Relaxed surfaces of YScS3 (Fddd)

Miller indices refer to the conventional cell with roughly a = 10.5 Å, b = 7.6 Å, c = 22.8 Å. A slab's termination, or an adsorbate's site, needn't be the most stable one. Unless it was free, the lattice is the bulk crystal's, which may come from another functional.

A (100) slab (24 S, 8 Sc and 8 Y atoms), relaxed in r2SCAN:
40
Lattice="7.5032 0 0 -3.7516 11.6935 0 0 0 23.3395" pbc="T T F"
S 5.732 4.135 7.371
S -1.98 7.559 7.371
S 1.767 4.124 7.632
S 1.984 7.57 7.632
S 1.788 0.036 7.667
Y -0.093 1.988 7.653
Y 3.845 9.705 7.653
S 1.964 11.658 7.667
Sc 3.869 5.767 7.906
Sc -0.118 5.927 7.906
Sc 5.613 0.018 10.174
Sc -1.862 11.675 10.174
S 0.026 1.811 10.274
S 3.696 1.802 10.318
Y 1.847 3.861 10.335
Y 1.904 7.832 10.335
S 0.055 9.892 10.318
S 3.725 9.883 10.274
S 3.742 5.822 10.397
S 0.009 5.871 10.397
S 1.885 0.024 12.943
S 1.866 11.669 12.943
Y 3.78 1.986 13.005
S 1.931 4.045 13.022
S 1.821 7.649 13.022
Y -0.029 9.708 13.005
S 5.601 4.036 13.066
S -1.849 7.657 13.066
Sc 0.014 5.828 13.166
Sc 3.737 5.865 13.166
Sc 1.758 0.08 15.434
Sc 1.994 11.614 15.434
S 3.86 1.723 15.708
Y 5.721 3.859 15.687
S 3.84 5.811 15.673
S -0.088 5.882 15.673
Y -1.969 7.835 15.687
S -0.108 9.97 15.708
S -0.105 1.712 15.968
S 3.856 9.982 15.968

A (013) slab (48 S, 16 Sc and 16 Y atoms), relaxed in r2SCAN:
80
Lattice="10.695 0 0 0 16.2298 0 0 0 23.7288" pbc="T T F"
S 7.956 3.901 7.409
S 0.065 12.016 7.409
S 5.38 1.382 7.574
S 2.641 9.497 7.574
S 10.625 1.186 7.745
S 8.091 9.301 7.745
S 2.743 3.719 7.79
S 5.278 11.834 7.79
Y 5.378 4.008 7.914
Y 8.204 6.582 7.925
S 5.449 6.785 7.919
Y 2.643 12.123 7.914
Y 10.512 14.697 7.925
S 2.572 14.9 7.919
Sc 2.902 1.283 7.973
Sc 7.924 1.385 8.007
S 0.108 6.98 7.962
Sc 5.119 9.398 7.973
Sc 0.097 9.5 8.007
S 7.913 15.095 7.962
S 2.689 1.297 10.432
Y 10.671 1.457 10.433
S 5.333 9.412 10.432
Y 8.045 9.572 10.433
S 7.981 1.31 10.508
Y 2.699 4.109 10.46
Sc 0.104 6.814 10.464
S 2.751 6.811 10.541
Sc 5.393 6.826 10.528
S 8.065 6.849 10.524
S 0.04 9.425 10.508
Y 5.323 12.224 10.46
Sc 2.629 14.941 10.528
S 5.27 14.925 10.541
Sc 7.918 14.929 10.464
S 10.652 14.964 10.524
S 5.411 4.271 10.59
S 2.61 12.386 10.59
S 0.031 4.2 10.665
S 7.99 12.315 10.665
S 0.031 6.826 13.064
S 5.411 6.756 13.139
S 2.61 14.871 13.139
S 7.99 14.941 13.064
S 0.04 1.602 13.22
S 2.751 4.216 13.188
Sc 5.393 4.201 13.201
S 8.065 4.178 13.205
S 7.981 9.717 13.22
Sc 2.629 12.315 13.201
S 5.27 12.331 13.188
S 10.652 12.293 13.205
Y 8.045 1.454 13.296
S 5.333 1.615 13.296
Sc 0.104 4.212 13.265
Y 2.699 6.918 13.269
Y 10.671 9.569 13.296
S 2.689 9.73 13.296
Sc 7.918 12.327 13.265
Y 5.323 15.033 13.269
Sc 0.097 1.526 15.722
Sc 7.924 9.641 15.722
Sc 5.119 1.629 15.756
S 0.108 4.047 15.767
S 5.449 4.241 15.81
Y 8.204 4.445 15.804
Y 5.378 7.019 15.815
Sc 2.902 9.744 15.756
S 7.913 12.162 15.767
S 2.572 12.356 15.81
Y 10.512 12.56 15.804
Y 2.643 15.134 15.815
S 2.743 7.308 15.939
S 5.278 15.423 15.939
S 8.091 1.725 15.984
S 10.625 9.84 15.984
S 2.641 1.53 16.155
S 5.38 9.645 16.155
S 7.956 7.126 16.32
S 0.065 15.241 16.32

A (001) slab (12 S, 4 Sc and 4 Y atoms), relaxed in r2SCAN:
20
Lattice="6.5322 0 0 -2.223 6.1423 0 0 0 25.0792" pbc="T T F"
S 4.399 1.513 7.821
S -0.089 4.629 7.821
Y 0 0 7.859
Sc 3.266 0 9.542
S 1.057 1.54 9.631
Sc -1.112 3.071 9.57
S 3.252 4.602 9.631
S 4.312 1.497 11.393
S -0.003 4.645 11.393
Y 0 0 11.655
Y 3.266 0 13.424
S 1.046 1.497 13.686
S 3.263 4.645 13.686
S 4.323 1.54 15.448
S -0.014 4.602 15.448
Sc 0 0 15.537
Sc 2.155 3.071 15.509
Y 3.266 0 17.221
S 1.132 1.513 17.259
S 3.177 4.629 17.259
